Relaxed structures from a DFT study of an O vacancy holding one H in amorphous In-Ga-Zn oxide (In:Ga:Zn = 1:1:4)

They can include metastable forms and reference structures, such as a clean host or a free molecule. Learned potentials proposed many of the starting structures, and made any amorphous part.

A periodic cell (Ga12HIn12O83Zn48, charge +1), relaxed in HSE06:
156
Lattice="12.4251 0 0 0 12.4251 0 0 0 12.4251" pbc="T T T"
O 2.862 3.039 0.23
Zn 5.847 9.492 0.207
Zn 4.182 4.473 0.307
Zn 5.79 1.615 0.434
Zn 10.803 3.41 0.529
O 4.271 0.423 0.618
O 2.198 10.743 0.657
O 11.836 12.391 0.781
Zn 7.644 4.096 0.912
O 5.767 3.589 0.965
O 4.304 8.477 1.003
O 11.071 5.307 1.088
Ga 10.596 8.546 1.119
O 10.247 10.332 1.116
O 3.022 5.913 1.167
Zn 7.523 7.229 1.156
O 0.012 8.406 1.31
O 8.96 0.388 1.398
In 0.823 5.521 1.442
Ga 0.929 11.765 1.617
Zn 8.495 10.822 1.724
O 6.858 9.92 1.78
Ga 2.334 2.504 1.883
Ga 10.647 0.706 2.047
O 9.284 7.599 1.972
Zn 3.444 9.98 2.104
O 10.827 2.511 2.171
O 1.61 0.864 2.277
O 6.255 1.332 2.436
O 1.107 3.702 2.546
Zn 4.486 0.56 2.56
Zn 10.011 5.906 2.63
In 4.121 7.028 2.573
O 8.371 4.667 2.673
O 6.296 6.892 2.707
Zn 5.535 3.162 2.88
O 3.732 2.41 3.072
Zn 7.841 0.632 3.165
O 0.699 10.838 3.25
O 0.677 6.423 3.288
O 2.748 8.622 3.269
Zn 6.706 8.766 3.277
Zn 9.493 3.329 3.433
In 0.645 8.51 3.412
O 3.765 11.453 3.391
O 8.867 11.398 3.561
Zn 0.049 2.512 3.735
O 11.178 0.537 3.82
Zn 7.2 5.561 4.001
O 11.114 9.002 4.05
Zn 2.027 12.231 4.058
O 8.358 2.012 4.437
O 3.565 6.325 4.417
O 5.886 4.138 4.497
O 9.962 6.211 4.497
In 11.238 11.021 4.495
Zn 1.722 5.526 4.664
O 5.387 9.069 4.687
O 11 3.349 4.754
O 8.148 8.735 4.815
Zn 4.925 11.021 4.911
O 1.545 1.429 4.999
Zn 3.231 2.502 4.991
Ga 9.895 7.954 4.975
Ga 8.226 10.623 5.052
Zn 10.119 1.574 5.187
In 3.364 8.46 5.309
Zn 6.686 2.487 5.408
O 6.711 11.58 5.468
O 4.917 1.636 5.616
Zn 11.089 5.097 5.613
O 1.24 8.605 5.717
O 2.767 4.207 5.89
In 4.693 5.255 5.92
O 7.046 6.086 5.967
O 3.241 10.573 6.001
O 9.738 10.757 6.076
O 0.414 5.781 6.212
In 6.517 8.084 6.269
O 0.014 11.646 6.259
O 4.575 7.342 6.599
Zn 1.339 10.309 6.648
O 10.434 7.911 6.768
Zn 0.041 7.591 6.851
In 0.894 1.051 6.986
O 10.33 1.305 7.02
O 7.391 3.012 7.185
Zn 7.997 4.927 7.24
O 9.946 4.955 7.334
Zn 4.568 1.301 7.367
O 0.323 2.939 7.358
Zn 6.957 11.506 7.356
Zn 10.779 11.893 7.383
O 7.257 9.533 7.539
In 1.521 4.582 7.648
Zn 9.221 9.188 7.736
Zn 10.941 3.274 7.767
Zn 3.645 11.151 7.828
O 2.77 0.553 7.857
Zn 8.68 1.811 7.973
O 4.824 4.809 7.961
Zn 4.181 7.237 8.454
O 5.415 11.66 8.545
Zn 6.083 3.526 8.614
O 3.918 9.347 8.576
O 7.998 0.13 8.669
In 10.479 6.495 8.684
O 1.222 10.325 8.702
O 2.526 6.232 8.755
O 10.278 10.616 8.751
O 12.207 7.803 8.896
O 12.383 0.515 9.029
O 12.336 5.156 9.002
O 5.028 1.962 9.117
O 9.859 2.676 9.314
O 9.022 7.868 9.267
O 7.392 4.766 9.427
O 5.816 7.635 9.368
Zn 11.755 9.552 9.453
In 5.839 9.707 9.501
Zn 3.098 1.605 9.579
O 2.413 3.409 9.595
Zn 3.745 4.843 9.596
Zn 2.444 9.13 9.645
Zn 6.222 0.541 9.792
Ga 9.001 11.489 9.817
Ga 0.998 11.751 9.892
Zn 1.073 6.672 9.996
Zn 11.19 1.553 10.148
Zn 8.799 3.888 10.414
O 7.727 10.281 10.36
O 10.192 5.343 10.521
O 2.516 0.015 10.649
Ga 11.844 4.606 10.655
In 6.603 6.293 10.668
Ga 8.701 8.716 10.887
O 9.972 0.165 11.013
O 2.022 8.095 11.141
H 9.948 10.173 11.075
O 0.02 10.587 11.1
O 4.566 5.696 11.198
Zn 1.591 3.416 11.348
O 4.766 10.403 11.293
O 6.883 1.087 11.422
O 12.023 2.909 11.377
O 0.829 5.363 11.66
O 10.172 8 11.811
O 7.145 8.159 11.839
Ga 10.874 11.227 12.034
Ga 3.567 11.632 11.951
Zn 8.62 1.235 12.113
Zn 3.492 7.202 12.094
O 8.991 3.139 12.227
Zn 9.778 6.155 12.228
O 7.836 5.721 12.299
Zn 1.02 9.243 12.341
